Relaxed structures: MgAl2S4 on PdSe2

In the stack, the two sheets are strained by up to about 3% to share a cell.

The stack (Al34Mg17Pd12S68Se24), relaxed in r2SCAN+rVV10:
155
Lattice="13.1247 0 0 -5.6166 15.1364 0 0 0 27.8768" pbc="T T F"
Se 6.197 0.858 6.989
Se 9.577 1.024 6.992
Se 0.888 3.373 7.017
Se 4.261 3.552 7.005
Se 8.7 5.89 7.014
Se -1.05 6.07 7.009
Se 3.385 8.413 7.021
Se 6.757 8.588 6.981
Se -1.928 10.945 7.008
Se 1.441 11.112 6.987
Se 5.888 13.473 6.973
Se -3.858 13.635 7.003
Pd 3.911 1.266 7.765
Pd 7.824 2.519 7.761
Pd -1.398 3.783 7.776
Pd 2.504 5.045 7.782
Pd 6.415 6.304 7.771
Pd 10.312 7.564 7.774
Pd 1.096 8.829 7.776
Pd 5.006 10.088 7.76
Pd -4.213 11.352 7.773
Pd -0.307 12.614 7.774
Pd 3.606 13.879 7.757
Pd -5.615 15.131 7.767
Se 11.367 1.487 8.519
Se 1.619 1.671 8.52
Se 6.067 4.013 8.516
Se 9.44 4.191 8.519
Se 0.74 6.541 8.537
Se 4.128 6.717 8.528
Se 8.535 9.059 8.516
Se -1.202 9.24 8.507
Se 3.239 11.593 8.493
Se 6.615 11.779 8.481
Se -2.062 14.117 8.52
Se 1.316 14.305 8.503
S 0.314 0.157 11.873
S 3.846 1.047 11.873
S 7.375 1.945 11.863
S 10.901 2.838 11.891
S 1.307 3.727 11.875
S 4.827 4.622 11.89
S 8.359 5.511 11.885
S -1.234 6.397 11.874
S 2.299 7.287 11.883
S 5.838 8.176 11.871
S 9.376 9.066 11.906
S -0.221 9.962 11.898
S 3.306 10.837 11.915
S 6.836 11.728 11.926
S -2.772 12.616 11.88
S 0.764 13.503 11.902
S 4.292 14.401 11.864
Al 11.409 0.759 12.835
Al 1.815 1.656 12.829
Al 5.348 2.544 12.829
Al 8.871 3.44 12.838
Al -0.716 4.331 12.838
Al 2.805 5.217 12.844
Al 6.338 6.111 12.844
Al 0.273 7.885 12.839
Al 3.815 8.768 12.848
Al -2.251 10.56 12.849
Al 4.801 12.341 12.85
Al -1.27 14.113 12.837
Al 2.269 15.012 12.832
Al 9.873 6.992 12.851
Al 7.339 9.656 12.852
Al 1.277 11.442 12.859
Al -4.786 13.23 12.851
S 11.409 0.766 14.989
S 1.817 1.663 14.984
S 5.34 2.559 14.983
S 8.868 3.449 14.991
S -0.724 4.339 14.991
S 2.796 5.232 14.996
S 6.33 6.126 14.997
S 9.865 7.011 15.003
S 0.27 7.895 14.992
S 3.804 8.792 15
S 7.325 9.684 15.002
S -2.262 10.569 15
S 1.261 11.462 15.008
S 4.795 12.366 15
S -4.79 13.25 15.002
S -1.276 14.132 14.989
S 2.257 15.024 14.985
Mg 0.329 0.179 16.388
Mg 3.849 1.057 16.369
Mg 7.364 1.955 16.366
Mg 10.907 2.829 16.361
Mg 1.3 3.719 16.361
Mg 4.825 4.619 16.371
Mg 8.356 5.509 16.38
Mg -1.221 6.399 16.384
Mg 2.297 7.301 16.382
Mg 5.835 8.194 16.389
Mg 9.349 9.091 16.386
Mg -0.236 9.95 16.369
Mg 3.299 10.872 16.368
Mg 6.824 11.767 16.363
Mg -2.762 12.625 16.371
Mg 0.751 13.528 16.369
Mg 4.28 14.419 16.384
S 5.872 0.455 17.764
S 9.397 1.346 17.764
S -0.199 2.234 17.767
S 3.333 3.119 17.763
S 6.861 4.01 17.765
S 10.394 4.898 17.764
S 0.805 5.79 17.767
S 4.327 6.684 17.766
S 7.862 7.577 17.77
S -1.74 8.466 17.766
S 1.796 9.362 17.765
S 5.326 10.257 17.766
S 8.85 11.143 17.768
S -0.738 12.024 17.765
S 2.78 12.922 17.767
S 6.319 13.816 17.768
S -3.263 14.696 17.767
Al 5.862 0.466 19.92
Al 9.393 1.357 19.921
Al -0.203 2.249 19.924
Al 3.325 3.138 19.92
Al 6.855 4.028 19.921
Al 10.386 4.918 19.919
Al 0.791 5.811 19.923
Al 4.32 6.698 19.92
Al 7.849 7.59 19.924
Al -1.744 8.48 19.921
Al 1.786 9.371 19.92
Al 5.316 10.262 19.921
Al 8.845 11.15 19.924
Al -0.75 12.041 19.92
Al 2.779 12.931 19.922
Al 6.311 13.82 19.923
Al -3.284 14.711 19.923
S 0.306 0.178 20.881
S 3.836 1.069 20.88
S 7.365 1.959 20.879
S 10.896 2.849 20.882
S 1.299 3.741 20.883
S 4.828 4.63 20.881
S 8.358 5.52 20.879
S -1.236 6.412 20.881
S 2.297 7.302 20.881
S 5.821 8.192 20.88
S 9.354 9.081 20.882
S -0.242 9.972 20.88
S 3.29 10.863 20.881
S 6.82 11.753 20.883
S -2.777 12.642 20.883
S 0.754 13.535 20.88
S 4.283 14.423 20.88
